Relaxed structures from a DFT study of ZnF2 adsorbed on Ru(0001)

They can include metastable forms and reference structures, such as a clean host or a free molecule. Learned potentials proposed many of the starting structures, and made any amorphous part.

A slab (F2Ru64Zn), relaxed in rev-vdW-DF2 with the first 32 atoms held:
67
Lattice="10.8425 0 0 -5.4212 9.3898 0 0 0 22.5" pbc="T T F"
Ru 0 1.565 6
Ru 2.711 1.565 6
Ru 5.421 1.565 6
Ru 8.132 1.565 6
Ru -1.355 3.912 6
Ru 1.355 3.912 6
Ru 4.066 3.912 6
Ru 6.777 3.912 6
Ru -2.711 6.26 6
Ru 0 6.26 6
Ru 2.711 6.26 6
Ru 5.421 6.26 6
Ru -4.066 8.607 6
Ru -1.355 8.607 6
Ru 1.355 8.607 6
Ru 4.066 8.607 6
Ru 1.355 0.783 8.138
Ru 4.066 0.783 8.138
Ru 6.777 0.783 8.138
Ru 9.487 0.783 8.138
Ru 0 3.13 8.138
Ru 2.711 3.13 8.138
Ru 5.421 3.13 8.138
Ru 8.132 3.13 8.138
Ru -1.355 5.477 8.138
Ru 1.355 5.477 8.138
Ru 4.066 5.477 8.138
Ru 6.777 5.477 8.138
Ru -2.711 7.825 8.138
Ru 0 7.825 8.138
Ru 2.711 7.825 8.138
Ru 5.421 7.825 8.138
Ru 5.426 1.553 10.248
Ru 6.79 3.914 10.248
Ru 0.006 1.562 10.264
Ru 2.718 1.561 10.273
Ru 8.138 1.561 10.266
Ru -1.345 3.906 10.277
Ru 1.361 3.908 10.268
Ru 4.072 3.909 10.291
Ru -2.704 6.26 10.269
Ru 0.01 6.254 10.28
Ru 2.717 6.257 10.268
Ru 5.428 6.255 10.274
Ru -4.063 8.606 10.278
Ru -1.352 8.601 10.269
Ru 1.366 8.602 10.277
Ru 4.071 8.603 10.264
Ru 1.347 0.759 12.325
Ru 4.078 0.761 12.327
Ru 6.776 0.786 12.33
Ru 9.487 0.782 12.33
Ru -0.021 3.133 12.327
Ru 5.483 3.094 12.322
Ru 8.128 3.128 12.33
Ru -1.356 5.473 12.331
Ru 1.323 5.496 12.326
Ru 6.801 5.477 12.327
Ru -2.709 7.823 12.332
Ru 0.003 7.828 12.331
Ru 2.697 7.841 12.327
Ru 5.437 7.843 12.325
Ru 2.669 3.106 12.355
Ru 4.066 5.524 12.356
F 2.523 3.105 14.482
Zn 4.433 3.694 14.487
F 3.992 5.645 14.482

A slab (F2Ru64Zn), relaxed in rev-vdW-DF2 with the first 32 atoms held:
67
Lattice="10.8425 0 0 -5.4212 9.3898 0 0 0 22.5" pbc="T T F"
Ru 0 1.565 6
Ru 2.711 1.565 6
Ru 5.421 1.565 6
Ru 8.132 1.565 6
Ru -1.355 3.912 6
Ru 1.355 3.912 6
Ru 4.066 3.912 6
Ru 6.777 3.912 6
Ru -2.711 6.26 6
Ru 0 6.26 6
Ru 2.711 6.26 6
Ru 5.421 6.26 6
Ru -4.066 8.607 6
Ru -1.355 8.607 6
Ru 1.355 8.607 6
Ru 4.066 8.607 6
Ru 1.355 0.783 8.138
Ru 4.066 0.783 8.138
Ru 6.777 0.783 8.138
Ru 9.487 0.783 8.138
Ru 0 3.13 8.138
Ru 2.711 3.13 8.138
Ru 5.421 3.13 8.138
Ru 8.132 3.13 8.138
Ru -1.355 5.477 8.138
Ru 1.355 5.477 8.138
Ru 4.066 5.477 8.138
Ru 6.777 5.477 8.138
Ru -2.711 7.825 8.138
Ru 0 7.825 8.138
Ru 2.711 7.825 8.138
Ru 5.421 7.825 8.138
Ru 0.007 1.55 10.254
Ru 2.717 1.561 10.27
Ru 5.429 1.561 10.268
Ru 8.136 1.565 10.274
Ru -1.353 3.908 10.267
Ru 1.363 3.909 10.267
Ru 4.078 3.908 10.274
Ru 6.786 3.905 10.274
Ru -2.712 6.263 10.252
Ru 0.007 6.258 10.269
Ru 2.721 6.258 10.27
Ru 5.427 6.258 10.279
Ru -4.056 8.604 10.276
Ru -1.349 8.605 10.268
Ru 1.365 8.608 10.273
Ru 4.072 8.602 10.276
Ru 1.355 0.79 12.334
Ru 4.069 0.782 12.332
Ru 6.77 0.762 12.33
Ru 9.498 0.758 12.327
Ru 0.039 3.122 12.314
Ru 2.717 3.127 12.335
Ru 5.405 3.13 12.329
Ru -1.339 5.511 12.317
Ru 1.355 5.474 12.344
Ru 4.071 5.476 12.333
Ru 6.766 5.493 12.327
Ru -2.701 7.816 12.334
Ru 0.004 7.828 12.334
Ru 2.716 7.824 12.334
Ru 5.43 7.828 12.337
Ru 8.149 3.137 12.365
F 8.337 3.245 14.373
Zn -0.544 4.371 14.548
F -0.21 4.563 16.278

A slab (F2Ru64Zn), relaxed in rev-vdW-DF2 with the first 32 atoms held:
67
Lattice="10.8425 0 0 -5.4212 9.3898 0 0 0 22.5" pbc="T T F"
Ru 0 1.565 6
Ru 2.711 1.565 6
Ru 5.421 1.565 6
Ru 8.132 1.565 6
Ru -1.355 3.912 6
Ru 1.355 3.912 6
Ru 4.066 3.912 6
Ru 6.777 3.912 6
Ru -2.711 6.26 6
Ru 0 6.26 6
Ru 2.711 6.26 6
Ru 5.421 6.26 6
Ru -4.066 8.607 6
Ru -1.355 8.607 6
Ru 1.355 8.607 6
Ru 4.066 8.607 6
Ru 1.355 0.783 8.138
Ru 4.066 0.783 8.138
Ru 6.777 0.783 8.138
Ru 9.487 0.783 8.138
Ru 0 3.13 8.138
Ru 2.711 3.13 8.138
Ru 5.421 3.13 8.138
Ru 8.132 3.13 8.138
Ru -1.355 5.477 8.138
Ru 1.355 5.477 8.138
Ru 4.066 5.477 8.138
Ru 6.777 5.477 8.138
Ru -2.711 7.825 8.138
Ru 0 7.825 8.138
Ru 2.711 7.825 8.138
Ru 5.421 7.825 8.138
Ru 0.013 1.567 10.252
Ru 2.72 1.559 10.28
Ru 5.427 1.562 10.271
Ru 8.136 1.563 10.273
Ru -1.352 3.908 10.274
Ru 1.361 3.909 10.266
Ru 4.076 3.908 10.28
Ru 6.782 3.911 10.268
Ru 2.715 6.248 10.252
Ru -2.707 6.258 10.269
Ru 0.006 6.259 10.274
Ru 5.426 6.257 10.271
Ru -4.06 8.605 10.271
Ru -1.351 8.603 10.268
Ru 1.359 8.604 10.273
Ru 4.07 8.605 10.263
Ru 1.349 0.78 12.333
Ru 4.042 0.786 12.33
Ru 9.509 0.776 12.325
Ru 0.001 3.126 12.328
Ru 2.714 3.128 12.332
Ru 5.406 3.149 12.33
Ru 8.151 3.15 12.331
Ru -1.359 5.48 12.333
Ru 1.36 5.479 12.329
Ru 4.065 5.484 12.333
Ru 6.779 5.477 12.333
Ru -2.709 7.823 12.333
Ru -0.007 7.798 12.33
Ru 2.728 7.809 12.326
Ru 5.415 7.829 12.344
Ru 6.769 0.787 12.358
F 6.66 0.847 14.402
Zn 3.089 9.174 14.571
F 3.494 8.954 16.286

A slab (F2Ru64Zn), relaxed in rev-vdW-DF2 with the first 32 atoms held:
67
Lattice="10.8425 0 0 -5.4212 9.3898 0 0 0 22.5" pbc="T T F"
Ru 0 1.565 6
Ru 2.711 1.565 6
Ru 5.421 1.565 6
Ru 8.132 1.565 6
Ru -1.355 3.912 6
Ru 1.355 3.912 6
Ru 4.066 3.912 6
Ru 6.777 3.912 6
Ru -2.711 6.26 6
Ru 0 6.26 6
Ru 2.711 6.26 6
Ru 5.421 6.26 6
Ru -4.066 8.607 6
Ru -1.355 8.607 6
Ru 1.355 8.607 6
Ru 4.066 8.607 6
Ru 1.355 0.783 8.138
Ru 4.066 0.783 8.138
Ru 6.777 0.783 8.138
Ru 9.487 0.783 8.138
Ru 0 3.13 8.138
Ru 2.711 3.13 8.138
Ru 5.421 3.13 8.138
Ru 8.132 3.13 8.138
Ru -1.355 5.477 8.138
Ru 1.355 5.477 8.138
Ru 4.066 5.477 8.138
Ru 6.777 5.477 8.138
Ru -2.711 7.825 8.138
Ru 0 7.825 8.138
Ru 2.711 7.825 8.138
Ru 5.421 7.825 8.138
Ru -2.693 6.263 10.236
Ru 0.004 1.56 10.269
Ru 2.716 1.564 10.27
Ru 5.426 1.556 10.265
Ru 8.139 1.563 10.272
Ru -1.354 3.907 10.272
Ru 1.364 3.905 10.27
Ru 4.074 3.909 10.283
Ru 6.78 3.906 10.273
Ru 0.012 6.253 10.275
Ru 2.711 6.257 10.265
Ru 5.425 6.256 10.274
Ru -4.063 8.6 10.271
Ru -1.349 8.609 10.273
Ru 1.366 8.606 10.282
Ru 4.075 8.603 10.272
Ru 1.353 0.779 12.332
Ru 4.057 0.753 12.326
Ru 6.787 0.763 12.327
Ru 9.49 0.782 12.336
Ru -0.003 3.124 12.332
Ru 2.682 3.108 12.324
Ru 8.152 3.131 12.337
Ru -1.357 5.475 12.325
Ru 1.332 5.478 12.325
Ru 6.826 5.502 12.321
Ru -2.707 7.823 12.327
Ru 0.003 7.821 12.328
Ru 2.702 7.838 12.327
Ru 5.435 7.835 12.338
Ru 5.425 3.082 12.353
Ru 4.03 5.499 12.354
F 5.367 2.962 14.482
Zn 5.795 4.917 14.499
F 3.886 5.513 14.483

A slab (F2Ru64Zn), relaxed in rev-vdW-DF2 with the first 32 atoms held:
67
Lattice="10.8425 0 0 -5.4212 9.3898 0 0 0 22.5" pbc="T T F"
Ru 0 1.565 6
Ru 2.711 1.565 6
Ru 5.421 1.565 6
Ru 8.132 1.565 6
Ru -1.355 3.912 6
Ru 1.355 3.912 6
Ru 4.066 3.912 6
Ru 6.777 3.912 6
Ru -2.711 6.26 6
Ru 0 6.26 6
Ru 2.711 6.26 6
Ru 5.421 6.26 6
Ru -4.066 8.607 6
Ru -1.355 8.607 6
Ru 1.355 8.607 6
Ru 4.066 8.607 6
Ru 1.355 0.783 8.138
Ru 4.066 0.783 8.138
Ru 6.777 0.783 8.138
Ru 9.487 0.783 8.138
Ru 0 3.13 8.138
Ru 2.711 3.13 8.138
Ru 5.421 3.13 8.138
Ru 8.132 3.13 8.138
Ru -1.355 5.477 8.138
Ru 1.355 5.477 8.138
Ru 4.066 5.477 8.138
Ru 6.777 5.477 8.138
Ru -2.711 7.825 8.138
Ru 0 7.825 8.138
Ru 2.711 7.825 8.138
Ru 5.421 7.825 8.138
Ru 0.004 1.563 10.263
Ru 2.716 1.562 10.271
Ru 5.425 1.561 10.268
Ru 8.136 1.562 10.273
Ru -1.351 3.91 10.273
Ru 1.368 3.915 10.252
Ru 4.075 3.906 10.281
Ru 6.782 3.909 10.271
Ru -2.705 6.258 10.268
Ru 0.004 6.255 10.274
Ru 2.716 6.257 10.266
Ru 5.431 6.255 10.281
Ru -4.061 8.604 10.271
Ru -1.351 8.605 10.269
Ru 1.361 8.607 10.274
Ru 4.07 8.595 10.252
Ru 1.349 0.786 12.344
Ru 4.068 0.781 12.333
Ru 6.77 0.756 12.331
Ru 9.504 0.766 12.325
Ru 0.022 3.123 12.326
Ru 2.704 3.128 12.333
Ru 5.398 3.134 12.33
Ru -1.336 5.497 12.33
Ru 1.356 5.473 12.328
Ru 4.069 5.476 12.332
Ru 6.761 5.496 12.33
Ru -2.708 7.824 12.333
Ru -0.004 7.827 12.333
Ru 2.714 7.826 12.329
Ru 5.42 7.831 12.333
Ru 8.124 3.135 12.358
F 8.015 3.199 14.401
Zn -0.982 2.131 14.569
F -0.582 1.894 16.283
